Relaxed structures: amorphous Ta55Si38Al7 oxide

A learned potential made each cell by melting and quenching, and DFT then relaxed it at 0 K.

A cell of the glass, with its volume free (Al2O72Si12Ta18), relaxed in r2SCAN+rVV10:
104
Lattice="11.5079 0 0 0 11.5079 0 0 0 11.5079" pbc="T T T"
O 4.314 1.211 0.002
O 9.243 11.43 0.212
O 1.635 0.149 0.326
Ta 11.054 0.244 0.301
O 7.084 5.106 0.296
Ta 7.396 7.078 0.348
Ta 0.268 5.245 0.484
O 4.493 4.356 0.57
O 11.409 9.738 0.595
O 5.612 7.289 0.705
O 0.767 6.981 0.766
Ta 5.112 11.257 1.179
O 2.711 8.54 1.5
O 1.911 4.483 1.637
O 5.509 9.527 1.735
Ta 0.768 8.683 1.783
O 8.194 6.99 2.037
O 6.615 0.442 2.07
O 10.769 4.854 2.064
Ta 4.36 8.024 2.1
O 11.016 0.448 2.271
Ta 3.641 4.419 2.287
O 3.904 0.179 2.545
O 4.169 6.155 2.634
O 5.105 3.158 2.933
O 10.884 7.965 2.97
O 7.456 4.473 3.113
O 1.123 9.894 3.179
Si 11.136 4.975 3.626
Si 6.925 0.472 3.675
Ta 8.141 6.116 3.706
Si 6.495 3.306 3.764
O 7.453 1.994 3.898
O 0.804 6.069 3.949
O 4.37 8.559 3.853
Ta 0.125 11.438 3.938
O 1.767 0.805 4.075
O 7.814 10.683 4.072
O 11.47 3.549 4.247
O 2.993 4.238 4.198
O 9.784 5.529 4.384
O 8.738 8.1 4.432
Si 10.344 8.424 4.403
O 5.57 0.374 4.548
Ta 3.655 0.518 4.502
O 10.534 9.965 4.78
O 6.776 6.37 4.901
O 10.732 1.209 5.046
O 6.15 3.844 5.263
Si 1.153 6.681 5.421
O 2.098 7.974 5.429
O 3.401 10.496 5.518
O 3.616 2.05 5.581
Si 11.206 2.653 5.582
Ta 7.762 9.547 5.646
O 11.064 7.493 5.741
O 4.366 6.726 5.782
Ta 3.924 8.639 5.781
Ta 2.671 3.736 5.934
O 6.017 9.076 5.926
Ta 5.562 5.399 6.2
O 1.576 5.44 6.328
O 1.133 2.689 6.352
O 10.074 3.324 6.521
O 8.038 11.091 6.664
O 8.903 8.539 6.903
O 4.134 4.36 6.996
O 0.635 11.26 6.986
Si 10.242 7.747 7.312
O 6.578 6.082 7.62
O 3.72 8.776 7.647
Si 8.283 0.255 8.118
O 9.425 1.379 8.11
Si 9.83 2.949 8.092
O 10.028 6.378 8.053
O 11.301 8.672 8.107
O 6.93 1.098 8.467
Ta 0.571 10.362 8.482
O 11.277 3.028 8.808
O 8.839 3.977 8.819
O 4.253 0.767 8.986
Si 6.338 6.609 9.122
O 8.485 10.591 9.176
O 5.721 8.087 9.333
O 2.339 10.32 9.288
Al 9.306 5.548 9.407
Ta 3.942 8.888 9.575
O 1.937 1.874 9.745
O 7.839 6.594 9.837
O 11.257 11.315 9.847
Ta 5.755 1.304 9.887
O 5.399 5.53 9.865
Si 0.652 2.798 10.113
O 3.007 7.59 10.215
O 6.051 3.074 10.397
Ta 2.852 0.376 10.478
O 1.159 4.244 10.632
O 10.252 5.553 10.899
Al 8.074 10.472 10.853
O 4.116 10.239 11.049
O 6.525 11.42 10.997
Si 5.757 4.513 11.093
O 11.284 2.107 11.32
O 7.892 8.832 11.42

A cell of the glass, with its volume free (Al2O67Si12Ta16), relaxed in r2SCAN+rVV10:
97
Lattice="11.1297 0 0 0 11.1297 0 0 0 11.1297" pbc="T T T"
O 1.899 4.446 0.168
Ta 8.117 1.385 0.544
O 8.604 3.257 0.752
O 6.36 2.091 0.958
O 1.02 10.675 1.127
Ta 9.861 4.561 1.23
O 1.31 1.826 1.313
O 3.798 2.686 1.34
O 10.069 1.362 1.416
Si 2.305 9.675 1.374
O 8.209 8.193 1.526
O 7.823 0.043 1.75
Si 5.319 2.954 1.825
Ta 2.167 3.621 1.778
O 5.604 4.569 1.809
O 0.207 4.116 2.191
O 3.643 10.19 2.179
O 9.155 5.9 2.31
O 1.688 8.566 2.385
Ta 0.309 0.859 2.83
O 3.181 4.907 2.797
Si 8.153 7.064 2.781
O 10.093 10.475 2.908
O 4.412 7.565 3.022
O 6.389 9.522 3.02
O 6.752 6.439 3.142
Ta 8.354 9.881 3.129
Ta 4.915 5.782 3.191
O 5.396 2.54 3.416
O 1.575 2.503 3.627
Ta 4.649 9.465 3.69
O 8.696 8.113 3.879
Si 1.62 9.086 3.945
O 1.252 10.7 3.886
O 10.262 1.564 4.233
O 4.722 0.183 4.491
O 0.609 7.99 4.592
O 3.029 9.042 4.717
O 8.066 10.601 4.905
O 1.577 4.883 5.025
O 5.033 5.309 5.016
Ta 4.978 1.882 5.147
Si 1.834 3.272 5.057
O 3.355 2.764 5.431
O 9.952 5.954 5.366
O 5.726 8.993 5.529
O 6.565 3.058 5.709
Ta 0.638 6.45 5.655
Ta 10.248 1.901 6.05
O 7.587 5.829 6.081
O 0.791 2.767 6.186
O 9.227 3.542 6.157
Ta 7.291 9.525 6.268
Ta 6.023 5.014 6.649
Si 9.027 6.541 6.649
O 8.362 8.089 6.579
Si 7.848 2.941 6.799
O 2.059 6.991 6.83
O 10.972 0.443 6.958
O 5.318 1.053 6.962
O 8.442 1.453 7.055
O 10.667 7.157 7.189
O 1.11 9.422 7.38
O 4.533 4.163 7.552
O 7.146 3.865 7.911
O 5.872 6.473 8.034
Si 1.859 8.117 7.977
O 7.007 10.352 7.978
Si 0.036 10.41 8.068
O 8.923 6.039 8.242
O 9.69 9.857 8.35
O 3.331 8.571 8.483
O 0.494 4.969 8.604
Ta 5.683 0.641 8.763
Si 4.175 3.601 9.02
O 2.66 3.204 9.09
Ta 10.587 6.452 9.148
O 1.04 7.568 9.258
Al 8.384 10.477 9.323
O 5.027 2.258 9.398
O 0.729 11.005 9.437
O 4.616 10.493 9.625
Al 1.228 3.892 9.741
O 7.262 0.814 9.88
Ta 5.763 6.349 9.852
Si 3.867 9.073 9.901
O 0.16 2.545 10.124
O 4.746 4.795 10.057
O 7.653 9.227 10.308
O 4.875 7.877 10.408
O 9.459 0.354 10.473
O 9.768 7.658 10.495
O 10.425 5.241 10.783
O 7.376 6.575 10.788
Ta 0.167 0.904 10.939
Si 8.295 7.962 11.011
O 2.753 9.204 11.035

A cell of the glass, with its volume free (Al3O69Si11Ta17), relaxed in r2SCAN+rVV10:
100
Lattice="11.4189 0 0 0 11.4189 0 0 0 11.4189" pbc="T T T"
O 9.088 2.409 0.224
Al 9.321 6.179 0.252
O 1.158 7.052 0.311
O 2.953 4.237 0.542
O 6.97 1.009 0.62
Si 4.501 3.814 0.718
O 7.775 5.452 0.666
O 3.443 8.608 0.813
Ta 1.489 3.032 0.87
O 11.197 3.655 1.121
O 4.428 2.224 1.154
Ta 5.279 0.55 1.415
Si 8.06 1.976 1.356
O 1.642 1.308 1.571
O 10.394 6.295 1.606
O 5.272 4.801 1.727
Si 0.482 6.786 1.744
Si 6.906 4.864 1.839
O 7.266 3.262 2.035
O 4.215 10.691 2.443
O 0.55 8.235 2.555
O 8.703 1.358 2.702
O 1.458 5.833 2.669
O 6.188 0.803 3.031
O 1.77 3.292 3.03
O 7.154 5.679 3.232
O 0.981 10.945 3.291
Ta 1.476 1.26 3.541
Si 1.596 4.726 3.821
O 5.125 8.433 3.771
Si 4.164 9.803 3.788
Ta 0.799 9.181 4.114
Ta 7.45 1.704 4.197
O 2.713 9.272 4.233
O 10.354 9.926 4.322
O 3.061 1.008 4.436
O 7.79 8.898 4.51
O 11.376 1.597 4.695
O 7.989 3.494 4.727
O 0.254 4.625 4.696
O 9.667 5.941 4.728
O 2.795 4.867 4.928
Ta 7.965 5.373 4.902
O 5.015 10.502 5.04
O 8.241 0.406 5.244
O 5.858 1.851 5.257
O 0.406 7.787 5.328
Ta 6.067 8.549 5.392
Ta 8.947 10.023 5.451
O 6.838 6.713 5.962
Ta 4.367 0.943 6.057
Si 11.068 1.701 6.295
Ta 10.694 4.991 6.276
O 0.755 10.107 6.437
O 3.581 2.626 6.474
O 10.386 3.139 6.565
O 4.699 8.272 6.641
Ta 2.867 4.372 6.815
O 8.664 5.119 6.842
O 9.66 8.996 6.831
O 7.031 9.75 6.752
O 3.103 11.154 6.909
O 1.079 1.372 6.973
O 10.082 0.598 7.057
O 1.087 4.551 7.127
Ta 0.037 8.258 7.222
Si 1.56 11.248 7.305
O 3.828 5.952 7.441
O 10.853 6.477 7.474
O 1.966 7.883 7.529
O 5.412 0.521 7.636
Al 7.38 6.008 7.643
O 6.215 4.762 8.055
Ta 3.667 7.855 8.194
Ta 6.571 10.603 8.352
O 7.962 0.499 8.512
Si 9.544 0.798 8.63
O 3.373 3.862 8.712
O 7.372 7.145 8.888
O 5.053 9.355 8.907
O 1.351 11.068 8.892
O 11.323 8.927 8.984
O 9.87 2.32 9.092
Ta 4.783 4.95 9.191
O 7.605 9.636 9.649
O 4.424 6.76 9.723
O 10.292 11.24 9.689
O 2.9 8.716 9.838
Si 0.218 10.314 9.791
Si 7.637 8.094 10.181
O 9.986 5.029 10.431
O 0.889 2.736 10.505
Ta 10.429 3.28 10.662
O 5.296 3.97 10.731
O 8.966 7.703 10.944
Ta 4.679 8.94 10.9
O 6.313 8.049 11.201
O 0.796 9.937 11.228
Al 1.874 8.568 11.345
O 5.067 10.74 11.327

A cell of the glass, with its volume free (Al2O72Si12Ta18), relaxed in r2SCAN+rVV10:
104
Lattice="11.5686 0 0 0 11.5686 0 0 0 11.5686" pbc="T T T"
O 0.48 2.556 0.01
O 5.023 3.165 0.021
O 1.516 6.238 0.276
O 3.936 8.001 0.333
Ta 11.439 7.122 0.59
O 2.709 3.574 0.731
O 4.288 5.661 0.884
O 6.848 10.836 0.889
O 9.357 2.687 1.034
O 8.875 8.99 1.088
Si 4.341 4.015 1.267
O 9.918 6.188 1.293
O 11.022 0.392 1.392
Ta 7.692 3.502 1.502
O 6.681 7.748 1.667
O 6.945 1.797 1.793
Ta 4.866 7.43 1.921
O 5.862 4.164 2.235
Al 2.054 3.14 2.315
O 0.398 7.616 2.381
Si 7.944 8.536 2.374
Ta 6.882 0.052 2.628
O 1.761 1.483 2.826
O 3.718 3.572 2.804
O 8.331 4.772 2.752
Si 9.347 6.022 2.791
Ta 0.453 0.153 2.903
O 4.399 8.946 2.925
O 1.066 4.381 2.962
O 7.519 9.837 3.201
O 8.694 7.425 3.277
O 0.891 9.924 3.339
O 4.791 6.281 3.409
O 5.298 0.217 3.566
Si 0.874 8.34 3.732
O 8.238 0.774 3.769
O 10.695 2.954 3.815
O 10.498 5.657 3.852
Si 11.47 4.341 4.039
Ta 5.029 4.468 4.161
O 2.374 7.988 4.225
O 10.932 0.456 4.311
Ta 9.467 1.798 4.733
Ta 3.81 9.152 4.783
O 5.211 2.57 4.854
O 3.298 10.915 4.887
O 11.504 7.879 5.002
O 8.453 3.336 5.191
O 3.508 4.869 5.23
O 6.5 4.924 5.215
Ta 4.57 0.873 5.32
O 5.651 9.123 5.317
O 0.275 4.618 5.587
Ta 11.368 6.427 6.22
O 8.024 10.261 6.266
O 9.544 1.235 6.449
O 9.504 5.684 6.426
Si 6.476 9.971 6.447
O 5.715 11.477 6.433
Ta 7.971 4.638 6.525
O 3.338 1.568 6.573
Si 2.878 5.224 6.69
O 1.678 6.337 6.725
O 3.29 8.714 6.671
Al 8.991 11.333 7.224
O 2.317 3.839 7.276
O 0.807 1.513 7.354
O 4.16 5.774 7.532
Si 2.244 2.268 7.563
O 6.875 5.882 7.577
O 10.563 10.668 7.607
O 10.979 7.425 7.785
O 6.246 9.129 7.805
O 8.058 3.286 7.858
O 2.343 11.014 8.028
Si 5.506 5.829 8.413
Ta 2.709 9.187 8.369
Ta 0.467 11.48 8.381
O 8.106 0.53 8.503
Si 8.152 2.064 8.981
O 0.8 9.465 8.963
O 2.52 2.138 9.179
Si 5.667 8.774 9.255
O 5.637 4.541 9.365
O 5.325 7.156 9.393
O 2.423 7.558 9.441
O 4.245 9.559 9.375
O 0.592 4.333 9.538
Ta 10.845 8.318 9.496
O 9.247 9.197 9.785
O 6.794 2.228 9.879
O 9.486 2.352 9.888
O 11.533 0.48 10.035
O 3.19 4.879 10.117
Ta 1.817 3.452 10.401
O 10.697 6.681 10.387
O 6.665 9.241 10.392
Si 6.147 3.554 10.504
Ta 3.09 6.559 10.891
O 9.117 0.065 11.218
Ta 8.166 10.071 11.252
Ta 10.424 1.594 11.385
O 7.331 4.282 11.406
O 11.559 8.796 11.352

A cell of the glass, with its volume free (Al2O67Si12Ta16), relaxed in r2SCAN+rVV10:
97
Lattice="11.0448 0 0 0 11.0448 0 0 0 11.0448" pbc="T T T"
Al 3.505 6.264 0.135
O 10.953 8.736 0.161
O 9.071 6.828 0.322
Ta 7.006 6.269 0.445
O 5.215 5.922 0.468
O 6.822 8.278 0.61
Ta 7.143 1.54 1.103
O 8.04 4.784 1.152
O 0.036 10.862 1.247
O 8.924 1.442 1.527
Ta 9.844 5.268 1.539
O 10.826 3.655 1.577
O 2.767 5.731 1.615
Ta 10.863 1.76 1.854
Al 10.793 9.233 1.867
O 10.832 6.795 2.175
O 1.753 1.453 2.256
Ta 7.289 8.867 2.309
O 9.112 9.07 2.408
O 6.814 10.776 2.438
O 6.309 2.19 2.64
O 7.23 6.742 2.572
O 3.72 10.422 2.595
O 1.095 8.786 2.901
Si 2.844 0.666 3.141
Si 3.071 6.05 3.129
O 3.858 7.468 3.234
O 9.217 5.201 3.392
Si 0.606 7.352 3.453
O 3.964 1.747 3.693
O 10.4 1.833 3.675
O 6.048 8.689 3.768
O 3.828 4.832 3.938
Si 7.831 5.893 3.861
O 1.681 6.267 3.948
Ta 4.245 9.168 4.005
Ta 6.327 0.842 4.086
O 2.188 10.94 4.429
O 6.863 4.837 4.63
O 10.651 7.702 4.637
O 10.46 10.627 4.79
O 7.942 0.494 4.891
Ta 3.959 3.261 4.936
O 5.127 10.74 4.901
O 8.107 7.044 4.965
O 5.987 2.505 5.199
O 8.576 2.916 5.263
Si 0.898 10.763 5.386
Ta 9.667 1.331 5.488
O 2.342 2.815 5.605
Si 7.185 3.601 5.653
Si 9.484 7.442 5.669
O 3.547 8.633 5.688
O 0.635 1.185 6.089
O 1.622 7.08 6.547
O 9.199 8.782 6.485
O 1.284 9.668 6.481
O 10.053 6.26 6.63
O 4.472 3.707 6.716
O 1.031 4.528 6.748
Si 2.355 8.498 6.779
Si 0.547 6.014 7.047
O 9.306 0.316 7.238
O 10.155 2.598 7.225
O 7.172 3.952 7.232
Ta 1.169 2.694 7.353
O 5.114 1.237 7.793
Si 4.401 2.702 8.006
Ta 9.078 9.636 8.136
O 2.835 2.358 8.21
O 2.867 8.571 8.28
O 7.159 9.895 8.269
O 0.471 0.912 8.659
O 0.483 6.247 8.703
O 7.592 1.617 8.804
O 10.886 9.15 8.865
Ta 6.08 0.139 9.034
Ta 9.637 1.759 8.957
O 8.795 7.832 9.028
O 0.733 3.592 9.1
O 5.224 3.405 9.184
Ta 7.167 3.72 9.171
O 9.074 3.495 9.516
O 4.604 10.07 9.452
O 7.168 5.541 9.722
Si 3.274 9.17 9.735
Si 1.086 5.002 9.76
O 9.34 10.887 9.757
O 2.615 5.307 10.005
Ta 10.311 7.414 10.003
O 2.107 10.227 10.226
Ta 0.29 10.755 10.257
O 10.76 1.625 10.767
O 3.429 7.956 10.752
O 6.429 0.288 10.882
O 0.025 5.598 10.868
O 6.919 2.943 10.998

A cell of the glass, with its volume free (Al2O72Si12Ta18), relaxed in r2SCAN+rVV10:
104
Lattice="11.5071 0 0 0 11.5071 0 0 0 11.5071" pbc="T T T"
Ta 1.027 1.542 0.098
O 6.451 5.162 0.199
O 6.929 11.357 0.177
O 11.317 6.838 0.279
O 0.326 11.324 0.258
O 6.747 8.538 0.545
Si 0.074 8.402 0.554
Ta 7.889 4.145 0.824
Ta 5.787 10.127 0.914
O 8.746 2.04 1.066
O 3.73 8.118 1.056
O 1.072 4.777 1.219
O 2.116 2.279 1.397
O 3.694 4.373 1.526
Al 5.272 4.941 1.45
O 8.208 6.077 1.811
O 11.27 1.837 1.88
O 0.159 8.661 2.142
O 6.352 3.724 2.262
Si 2.333 4.78 2.257
O 5.472 6.439 2.337
Ta 7.056 7.648 2.286
O 5.762 11.404 2.479
O 9.079 3.916 2.69
O 5.527 8.884 2.733
O 8.096 9.257 2.671
Ta 9.477 1.879 2.784
O 2.568 6.29 2.849
O 2.423 0.436 2.926
Ta 3.896 7.676 2.997
O 9.267 0.027 3.194
Ta 1.297 1.976 3.184
O 1.905 3.76 3.486
O 10.511 6.762 3.532
Si 6.452 3.079 3.735
Ta 9.054 5.708 3.686
O 2.896 9.115 3.654
O 7.649 1.965 3.828
Si 8.625 10.188 3.882
Ta 11.365 8.574 4.014
O 7.722 6.97 4.077
O 0.578 10.326 4.141
O 10.975 2.012 4.249
O 5.193 2.156 4.183
Ta 5.871 0.348 4.254
Ta 2.399 10.794 4.492
O 6.56 4.335 4.749
O 4.568 7.081 4.702
O 9.713 9.282 4.672
O 7.389 10.702 4.869
O 4.388 11.011 4.856
O 1.665 1.251 5.04
O 9.541 4.832 5.318
O 0.968 7.778 5.252
O 4.008 4.281 6.042
Ta 0.055 1.647 6.175
Si 4.886 7.55 6.218
O 6.077 8.643 6.199
O 0.931 3.45 6.314
O 2.209 10.493 6.333
O 6.113 0.652 6.625
O 9.871 2.5 6.611
Ta 5.946 4.516 6.554
O 11.213 11.403 6.649
Si 9.339 4.045 6.725
Al 1.83 7.698 6.795
O 3.531 8.049 6.875
Ta 2.385 4.345 6.984
O 5.571 6.27 7.047
O 7.777 4.302 7.07
Ta 6.546 10.219 7.13
O 1.807 6.024 7.32
O 1.385 1.262 7.844
O 5.651 3.089 7.754
O 0.862 8.699 7.84
O 8.102 10.025 7.846
Ta 1.056 10.522 7.923
Si 5.618 1.495 7.963
O 10.162 4.617 8.013
O 4.066 1.171 8.259
O 5.259 10.019 8.535
O 2.715 3.412 8.576
Si 2.648 1.773 8.746
O 6.613 0.978 9.134
O 2.651 10.558 9.053
O 11.294 10.771 9.313
O 8.963 2.469 9.52
Si 4.015 9.863 9.572
Ta 10.262 3.848 9.75
O 3.679 8.303 9.906
O 0.338 4.909 10.138
O 2.395 1.457 10.306
O 11.342 2.449 10.525
Ta 7.831 1.275 10.598
O 9.333 0.103 10.771
Si 10.649 10.723 10.773
O 9.234 4.65 11.097
O 2.359 6.351 11.078
O 4.493 10.424 11.069
O 6.962 2.818 11.234
Si 2.842 7.892 11.229
Si 0.899 5.705 11.402
O 1.494 8.794 11.367
O 10.387 9.243 11.37
